Relaxed structures: amorphous B50Si50 at 2.318 g/cm³

A learned potential made each cell by melting and quenching, and DFT then relaxed it at 0 K.

A cell of the glass, at a fixed density (B50Si50), relaxed in r2SCAN+rVV10:
100
Lattice="11.1686 0 0 0 11.1686 0 0 0 11.1686" pbc="T T T"
B 11.004 2.443 0.108
Si 8.224 3.046 0.113
B 10.626 5.482 0.232
Si 6.777 6.233 0.192
Si 4.708 9.075 0.328
Si 8.252 10.069 0.341
B 0.621 3.964 0.467
Si 2.353 1.083 0.693
B 10.806 7.133 0.679
B 2.692 9.094 0.663
B 10.049 9.328 0.825
B 1.574 10.467 0.869
Si 5.638 0.199 1.042
B 5.126 2.178 1.164
B 0.952 2.476 1.412
B 11.04 10.698 1.565
B 3.96 1.209 1.935
Si 10.311 1.455 1.88
Si 3.258 5.838 1.872
B 2.421 7.798 1.861
B 7.138 10.531 1.978
B 8.554 2.448 2.15
Si 8.187 6.764 2.072
B 9.982 7.886 2.075
B 5.634 9.53 2.122
B 2.4 9.621 2.322
B 1.352 3.753 2.432
Si 6.522 2.562 2.51
Si 0.624 6.884 2.517
B 10.195 9.602 2.561
B 7.581 0.875 2.984
Si 2.576 2.265 2.957
Si 8.445 4.469 2.973
Si 4.09 10.57 2.992
Si 6.257 7.817 3.133
B 0.731 10.037 3.127
B 0.44 2.28 3.223
B 1.525 5.252 3.171
Si 5.108 5.771 3.259
B 1.662 8.475 3.424
Si 8.521 10.329 3.443
B 6.387 4.265 3.534
B 11.009 8.47 3.59
Si 0.034 4.103 4.121
Si 0.827 0.586 4.381
Si 3.071 5.558 4.526
B 9.519 4.969 4.735
Si 6.371 0.897 4.798
B 4.585 11.035 4.903
Si 2.8 7.861 5.107
B 6.587 8.186 5.135
Si 5.862 3.118 5.193
B 8.116 9.404 5.207
Si 7.567 4.687 5.292
Si 10.084 8.392 5.348
Si 2.976 0.998 5.545
B 8.17 7.764 5.479
Si 3.563 3.443 5.709
B 9.253 6.435 5.703
Si 4.828 9.147 5.721
B 7.244 6.524 6.049
Si 10.282 0.515 6.25
Si 7.939 11.127 6.276
Si 10.657 6.441 7.226
Si 1.771 7.443 7.177
Si 10.95 9.564 7.241
Si 2.157 0.827 7.825
Si 0.028 1.84 7.917
Si 3.64 4.213 7.939
Si 6.491 6.181 7.867
Si 0.057 4.263 8.144
Si 4.353 9.161 8.086
B 4.571 5.873 8.287
B 2.827 6.143 8.374
Si 2.005 9.645 8.475
Si 7.193 11.008 8.557
B 1.849 4.725 8.941
B 5.114 7.447 8.902
Si 10.012 8.195 8.95
B 7.541 5.591 9.523
Si 7.849 8.948 9.488
Si 9.568 5.365 9.575
B 6.754 7.33 9.563
Si 5.03 10.943 9.602
Si 3.301 1.49 9.758
B 3.162 3.504 9.798
B 4.097 6.276 9.861
Si 10.691 0.877 10.057
B 2.379 6.035 10.07
Si 8.39 0.931 10.227
B 6.87 4.349 10.539
B 1.505 9.416 10.472
B 1.923 4.434 10.639
B 5.285 7.401 10.608
B 11.056 8.544 10.647
Si 5.095 3.712 11.008
B 10.13 3.939 11.081
B 3.493 4.989 11.07
Si 1.553 7.473 11.123
B 0.107 10.278 11.054

A cell of the glass, at a fixed density (B50Si50), relaxed in r2SCAN+rVV10:
100
Lattice="11.1686 0 0 0 11.1686 0 0 0 11.1686" pbc="T T T"
B 0.384 2.362 0.069
Si 2.316 9.462 0.181
B 0.767 6.696 0.27
Si 8.702 6.865 0.413
B 9.854 2.211 0.621
Si 5.322 9.67 0.614
B 4.914 0.477 0.738
Si 10.484 5.322 0.723
Si 9.112 9.22 0.669
B 10.99 0.946 0.781
B 6.607 1.071 0.947
B 6.234 4.065 0.919
B 0.744 8.339 0.943
Si 4.134 4.12 0.96
Si 6.684 6.013 1.193
B 7.901 0.006 1.493
B 9.384 0.91 1.539
Si 3.045 0.257 1.698
B 1.677 7.093 1.749
Si 1.531 2.079 1.752
B 6.915 2.707 1.791
Si 3.511 6.282 1.946
B 10.713 9.208 1.951
B 6.183 8.696 2.124
B 7.63 9.659 2.218
B 5.445 3.468 2.388
B 5.373 7.163 2.441
Si 5.295 1.51 2.51
Si 11.005 11.152 2.516
Si 8.736 2.572 2.692
Si 10.212 4.492 2.935
Si 0.348 7.731 3.207
B 6.381 6.156 3.405
Si 9.217 9.099 3.511
Si 1.129 3.558 3.694
B 6.418 7.887 3.667
Si 3.032 5.117 3.944
Si 2.673 10.611 4.098
Si 5.281 4.441 4.157
B 7.712 6.771 4.203
Si 9.717 6.361 4.322
Si 6.093 0.88 4.533
Si 0.719 0.727 4.636
Si 8.291 1.523 4.855
Si 1.412 8.752 4.994
Si 2.616 6.82 5.487
Si 6.015 8.714 5.513
Si 4.58 10.639 5.492
B 9.668 9.657 5.59
Si 6.616 3.037 5.687
Si 6.851 5.649 5.678
Si 0.992 3.415 6.113
B 9.015 0.148 6.241
B 10.79 11.014 6.189
B 0.072 9.337 6.438
Si 10.15 6.355 6.683
Si 4.586 7.17 6.685
Si 7.986 9.457 6.811
B 9.86 8.361 6.934
Si 3.093 3.01 7.047
Si 1.195 5.7 6.998
Si 4.096 0.927 7.28
B 7.551 4.715 7.491
Si 10.524 2.548 7.609
B 10.149 0.614 7.679
B 6.973 3.125 7.736
B 0.485 10.605 7.722
B 7.847 0.17 7.78
Si 3.926 5.142 7.803
B 8.701 3.462 8.065
B 9.132 5.2 8.13
Si 6.173 1.334 8.339
Si 4.046 8.875 8.329
Si 2.469 10.795 8.412
B 8.973 8.578 8.568
B 2.183 5.509 8.793
Si 10.98 9.012 8.863
B 7.857 9.964 8.904
Si 5.844 4.69 8.977
B 8.952 0.377 9.15
B 9.888 3.805 9.196
Si 8.496 6.752 9.237
Si 2.339 3.478 9.257
B 10.644 11.064 9.287
B 0.395 2.873 9.561
Si 6.064 9.153 9.592
B 9.321 9.896 9.882
Si 8.555 2.281 10.084
B 1.728 6.421 10.091
Si 6.239 6.825 10.119
Si 3.303 7.653 10.142
B 0.59 0.736 10.349
B 0.969 8.074 10.3
B 5.418 1.707 10.434
B 2.277 0.251 10.452
B 3.817 2.829 10.52
B 5.474 3.526 10.567
B 10.355 3.572 10.824
B 3.677 1.152 10.864
B 6.855 2.591 11.167

A cell of the glass, at a fixed density (B50Si50), relaxed in r2SCAN+rVV10:
100
Lattice="11.1686 0 0 0 11.1686 0 0 0 11.1686" pbc="T T T"
B 0.705 6.712 0.094
B 2.232 5.797 0.223
B 3.227 0.599 0.461
B 3.318 2.489 0.547
B 5.111 3.069 0.518
Si 8.659 5.837 0.595
Si 10.057 10.014 0.568
Si 2.1 10.072 0.6
Si 5.898 4.9 0.727
B 5.893 1.504 0.945
B 10.691 5.676 0.947
Si 1.975 3.83 1.015
B 3.394 8.444 1.022
B 7.48 1.136 1.297
B 1.991 7.237 1.298
B 0.048 4.035 1.354
Si 7.726 7.952 1.44
B 4.663 0.497 1.603
B 8.622 2.28 1.572
B 10.163 2.796 1.771
B 0.198 7.114 1.765
B 3.24 1.431 1.957
B 4.73 2.27 2.023
Si 7.971 4.181 2.124
Si 2.822 5.545 2.27
Si 9.98 8.482 2.298
B 4.488 8.485 2.36
Si 0.496 10.443 2.39
B 6.202 8.552 2.678
Si 5.071 5.528 2.898
Si 5.647 10.56 2.935
Si 0.03 5.338 2.963
B 1.418 6.765 2.975
Si 10.999 1.471 3.166
Si 7.617 0.741 3.481
Si 2.095 1.581 3.622
B 5.251 7.422 3.637
Si 5.131 3.337 3.776
Si 9.057 5.217 3.994
B 9.638 9.11 4.175
B 0.306 9.418 4.245
B 6.661 8.206 4.317
Si 3.57 8.594 4.314
B 8.983 10.787 4.373
Si 1.416 7.828 4.638
Si 8.451 7.45 4.696
Si 7.221 2.759 4.797
B 10.199 0.793 4.938
Si 4.572 10.602 5.014
Si 1.005 0.031 5.209
Si 3.283 2.875 5.216
B 5.276 7.878 5.34
B 10.316 10.206 5.305
B 8.82 3.956 5.561
B 6.135 9.393 5.558
Si 10.084 2.522 5.906
Si 7.518 10.691 6.131
Si 1.98 4.471 6.461
Si 0.766 6.605 6.573
B 8.382 6.783 6.559
Si 4.208 1.117 6.671
Si 6.526 1.584 6.734
Si 5.306 6.28 6.732
B 8.734 5.059 6.944
Si 9.508 9.74 7.108
B 7.139 5.722 7.278
B 9.941 6.434 7.318
Si 5.591 8.644 7.334
Si 1.487 0.693 7.522
Si 0.638 2.869 7.535
B 7.191 7.397 7.778
B 8.964 7.902 7.761
Si 3.446 5.534 7.971
B 3.281 0.389 8.391
B 7.904 4.696 8.522
Si 3.666 9.484 8.506
B 9.616 5.211 8.574
Si 2.064 7.538 8.55
Si 10.773 10.993 8.584
Si 7.431 2.645 8.653
B 9.837 6.969 9.034
B 6.904 6.13 9.063
B 8.049 7.559 9.278
Si 10.97 4.014 9.446
Si 8.995 1.038 9.494
B 4.34 4.572 9.56
B 8.513 5.903 9.771
B 0.187 7.503 9.81
B 3.744 1.256 9.893
B 5.47 5.782 10.019
Si 5.751 1.913 10.124
B 4.065 3.027 10.23
Si 0.437 9.468 10.159
Si 3.737 6.822 10.484
Si 7.124 8.834 10.557
Si 4.78 9.366 10.644
Si 9.795 2.596 10.93
B 4.835 0.248 11.039
B 0.713 4.964 10.985
Si 8.045 10.896 11.147

A cell of the glass, at a fixed density (B50Si50), relaxed in r2SCAN+rVV10:
100
Lattice="11.1686 0 0 0 11.1686 0 0 0 11.1686" pbc="T T T"
Si 10.496 2.628 0.153
B 6.175 10.334 0.31
Si 1.376 3.757 0.488
Si 4.947 8.585 0.593
Si 3.404 2.688 1.314
B 7.415 2.926 1.3
Si 10.865 0.479 1.36
Si 8.538 6.076 1.365
Si 1.566 5.868 1.536
B 5.108 6.769 1.488
B 9.099 2.679 1.598
B 5.165 10.332 1.706
Si 1.673 10.446 1.753
Si 8.331 9.264 1.876
B 6.865 10.721 1.85
Si 3.651 0.449 2.036
B 8.156 4.195 2.095
Si 7.545 1.324 2.544
Si 10.642 5.953 2.475
Si 6.798 7.148 2.631
Si 3.624 6.088 2.728
B 9.726 1.465 2.782
B 6.676 3.456 2.8
Si 4.633 3.983 2.863
Si 9.978 3.74 3.166
Si 6.118 9.335 3.223
B 8.914 0.761 4.041
B 7.976 4.087 4.032
Si 1.25 9.78 4.014
Si 8.51 9.999 4.099
Si 3.839 0.965 4.287
B 6.883 2.608 4.372
Si 7.844 6.072 4.559
Si 10.144 6.792 4.55
Si 4.94 2.887 4.862
Si 10.435 9.024 4.872
Si 3.022 6.417 4.994
B 9.529 3.599 5.106
B 6.666 9.731 5.102
B 5.248 10.799 5.163
B 7.761 1.319 5.291
Si 1.827 0.49 5.406
B 9.384 1.803 5.36
Si 2.764 8.685 5.49
B 8.068 2.927 5.696
B 3.761 10.385 5.744
B 6.604 0.257 5.754
Si 0.768 6.2 6.013
B 7.447 6.519 6.449
Si 10.769 0.993 6.579
Si 10.35 4.606 6.654
Si 6.974 8.523 6.669
Si 4.163 5.806 6.981
Si 10.661 9.838 6.989
B 2.958 0.049 7.132
Si 5.092 0.071 7.217
Si 4.79 3.34 7.153
B 8.936 5.895 7.418
B 5.996 6.632 7.394
Si 7.23 3.448 7.517
B 2.35 8.484 7.461
B 3.76 1.556 7.706
B 7.264 5.463 7.704
B 1.206 7.204 7.754
B 2.893 6.917 8.135
Si 8.732 9.296 8.081
B 2.385 10.004 8.249
B 0.816 9.072 8.305
B 10.664 1.759 8.401
B 10.79 3.565 8.362
Si 5.576 8.584 8.602
Si 9.527 7.166 8.848
B 3.58 8.504 8.845
B 9.137 1.154 9.032
B 7.976 2.471 9.129
Si 2.828 2.524 9.191
B 1.651 6.295 9.169
B 0.271 7.54 9.226
Si 1.216 4.35 9.3
Si 6.347 6.23 9.409
Si 4.296 0.426 9.527
B 9.707 2.766 9.454
B 7.517 0.837 9.554
Si 0.914 1.083 9.647
B 1.367 10.319 9.665
B 8.751 10.733 9.656
B 3.21 6.945 9.859
B 3.061 10.034 9.877
B 7.145 10.397 10.066
B 0.333 9.002 10.234
B 6.055 0.517 10.363
B 6.564 8.82 10.452
Si 4.505 3.462 10.585
Si 8.009 7.323 10.598
B 3.328 8.521 10.635
Si 6.635 2.486 10.686
Si 4.596 5.799 10.854
Si 1.53 7.421 10.978
B 1.891 9.508 11.114
Si 9.855 9.92 11.148

A cell of the glass, at a fixed density (B50Si50), relaxed in r2SCAN+rVV10:
100
Lattice="11.1686 0 0 0 11.1686 0 0 0 11.1686" pbc="T T T"
B 1.688 8.545 0.043
Si 2.246 2.051 0.085
Si 7.115 10.17 0.082
Si 6.23 1.735 0.303
B 2.832 5.305 0.293
B 1.059 10.199 0.313
B 8.859 3.973 0.402
B 3.411 8.466 0.413
B 10.628 3.968 0.517
B 5.449 11.03 0.451
B 9.792 2.42 0.592
B 5.131 3.386 0.552
B 3.434 3.647 0.599
B 3.957 10.265 0.747
B 2.451 0.118 0.796
Si 9.961 8.244 1.265
B 0.701 8.848 1.517
B 2.094 7.77 1.639
B 1.993 6.077 1.701
Si 8.687 10.194 1.718
B 3.023 4.721 1.886
Si 7.964 4.854 2.01
B 4.489 3.875 2.106
Si 5.706 5.549 2.073
B 5.581 2.466 2.212
Si 0.128 5.001 2.2
Si 9.29 1.359 2.261
B 3.328 10.849 2.258
Si 3.66 8.849 2.412
Si 1.215 10.686 2.357
Si 9.506 6.457 2.731
Si 7.434 2.791 3.022
Si 5.543 7.725 2.981
B 1.529 8.718 3.139
B 1.951 5.135 3.151
Si 4.593 0.785 3.303
B 4.377 2.798 3.428
Si 7.361 9.206 3.411
B 1.049 3.761 3.634
Si 11.083 0.852 3.668
B 1.384 2.183 3.895
B 3.042 1.934 4.332
Si 8.788 7.661 4.575
Si 6.514 11.061 4.645
B 0.907 8.686 4.924
B 3.927 3.336 4.959
Si 2.783 5.024 5.001
Si 7.192 3.864 5.072
Si 5.238 7.464 5.249
Si 3.285 0.077 5.491
Si 0.043 3.546 5.515
B 10.348 8.526 5.485
Si 10.576 10.54 5.502
Si 7.207 6.229 5.63
Si 8.457 0.567 5.879
B 1.625 10.203 5.916
B 3.617 2.004 5.992
Si 9.033 2.874 5.992
Si 5.134 9.758 5.987
Si 5.527 2.64 6.197
B 0.29 7.567 6.45
B 1.852 8.461 6.514
Si 3.358 6.976 6.573
Si 0.101 5.479 6.942
B 0.603 11.151 7.054
B 10.285 8.683 7.227
Si 0.571 2.007 7.325
Si 2.733 2.718 7.603
Si 2.309 5.02 7.646
B 1.734 9.883 7.639
Si 7.324 6.273 7.927
B 9.011 3.295 7.97
B 0.735 8.44 7.952
Si 7.729 0.62 8.099
B 0.005 10.03 8.201
Si 5.132 9.303 8.295
Si 5.92 2.218 8.445
Si 8.766 8.068 8.446
Si 5.015 6.929 8.476
B 10.155 4.541 8.568
B 8.36 4.723 8.691
B 10.566 2.711 8.87
Si 3.198 10.442 8.927
Si 7.287 9.73 9.02
B 8.882 1.921 9.081
B 7.627 3.174 9.079
Si 3.702 1.58 9.326
Si 0.847 7.515 9.723
B 11.13 4.179 9.947
Si 1.623 5.353 9.894
Si 10.887 10.831 10.066
B 10.051 1.504 10.232
B 9.508 5.112 10.227
B 7.834 4.405 10.299
Si 9.793 7.145 10.355
B 8.162 2.496 10.716
Si 4.212 6.718 10.745
B 0.164 2.601 10.817
B 2.691 9.914 10.781
Si 6.045 5.043 10.985

A cell of the glass, at a fixed density (B50Si50), relaxed in r2SCAN+rVV10:
100
Lattice="11.1686 0 0 0 11.1686 0 0 0 11.1686" pbc="T T T"
B 5.005 8.556 0.047
B 1.76 5.94 0.269
B 3.283 8.928 0.339
B 1.756 7.763 0.363
B 0.046 8.415 0.427
Si 6.258 10.117 0.381
B 1.163 0.714 0.528
Si 5.252 1.062 0.542
B 8.972 2.07 0.498
Si 11.044 5.202 0.506
Si 7.03 2.709 0.645
B 10.455 2.916 0.717
Si 10.827 10.412 0.674
B 9.802 7.079 0.772
Si 5.857 6.833 0.973
B 4.543 5.263 1.23
B 0.754 2.25 1.522
B 2.819 5.268 1.571
B 4.486 8.251 1.665
B 2.838 8.103 1.752
B 1.93 6.696 1.87
Si 8.112 7.398 1.902
Si 9.076 0.6 1.975
B 11.11 3.799 2.023
B 3.841 6.617 2.227
Si 0.052 7.288 2.244
Si 7.641 9.779 2.237
Si 3.991 2.072 2.258
Si 5.551 3.826 2.262
Si 2.047 3.638 2.488
Si 0.382 0.542 2.611
Si 9.876 4.207 3.611
Si 4.681 7.895 3.648
Si 2.495 8.5 3.7
Si 8.798 2.148 3.97
Si 8.665 6.244 3.956
Si 1.994 10.661 4.062
Si 3.76 0.966 4.256
B 1.972 3.61 4.505
Si 10.488 7.72 4.461
Si 7.193 9.744 4.53
Si 5.457 4.278 4.581
Si 10.675 0.982 4.805
B 6.095 8.081 5.025
Si 5.814 0.383 5.239
Si 9.61 9.89 5.171
Si 6.898 2.486 5.281
Si 6.734 6.158 5.296
Si 1.538 7.149 5.301
B 2.806 2.337 5.408
B 3.498 3.99 5.36
Si 0.241 4.235 5.454
B 2.071 5.169 5.499
B 0.993 2.318 5.573
Si 1.734 10.075 6.367
B 3.496 3.021 6.899
B 3.042 4.72 6.9
Si 5.411 7.958 6.901
B 1.992 2.035 6.988
B 1.83 8.218 7.044
B 5.296 0.138 7.16
B 0.547 3.13 7.195
B 1.315 4.931 7.198
B 6.386 5.897 7.284
Si 9.535 10.223 7.484
B 2.102 0.462 7.578
Si 7.627 2.363 7.56
B 3.724 10.824 7.626
Si 4.373 5.921 7.68
Si 5.1 2.088 7.833
Si 7.264 0.102 7.93
B 2.114 3.539 7.98
Si 3.546 8.825 8.176
Si 1.148 6.712 8.327
Si 9.944 2.937 8.369
Si 9.428 5.22 8.478
B 7.423 5.359 8.472
Si 0.452 11.02 8.569
Si 6.907 7.329 8.846
B 10.407 6.879 8.984
Si 8.891 8.558 8.982
B 2.765 10.919 9.014
B 4.009 6.286 9.596
Si 3.947 1.554 9.847
Si 2.35 3.294 10.012
B 8.051 5.595 9.98
B 2.372 6.704 10.024
B 3.769 7.999 9.989
Si 7.986 10.563 10.028
Si 6.556 4.314 10.199
B 5.391 7.197 10.158
B 11.15 0.696 10.33
B 10.113 2.122 10.296
B 9.67 6.005 10.442
B 10.215 7.714 10.384
B 5.015 5.465 10.717
B 3.209 5.08 10.822
B 9.416 0.551 10.852
B 0.702 2.254 10.916
Si 2.722 10.798 10.98
